Relaxed surfaces of Ca3Bi2Se6 (R-3m)

Miller indices refer to the conventional cell with roughly a = 4.2 Å, c = 60.2 Å. A slab's termination, or an adsorbate's site, needn't be the most stable one. Unless it was free, the lattice is the bulk crystal's, which may come from another functional.

A (0001) slab (2 Bi, 3 Ca and 6 Se atoms), relaxed in r2SCAN+rVV10:
11
Lattice="4.1659 0 0 -2.083 3.6078 0 0 0 32.2313" pbc="T T F"
Se 0 0 7.523
Bi 2.083 1.203 9.042
Se 0 2.405 11.017
Ca 0 0 12.701
Se 2.083 1.203 14.407
Ca 0 2.405 16.116
Se 0 0 17.824
Ca 2.083 1.203 19.53
Se 0 2.405 21.214
Bi 0 0 23.189
Se 2.083 1.203 24.708
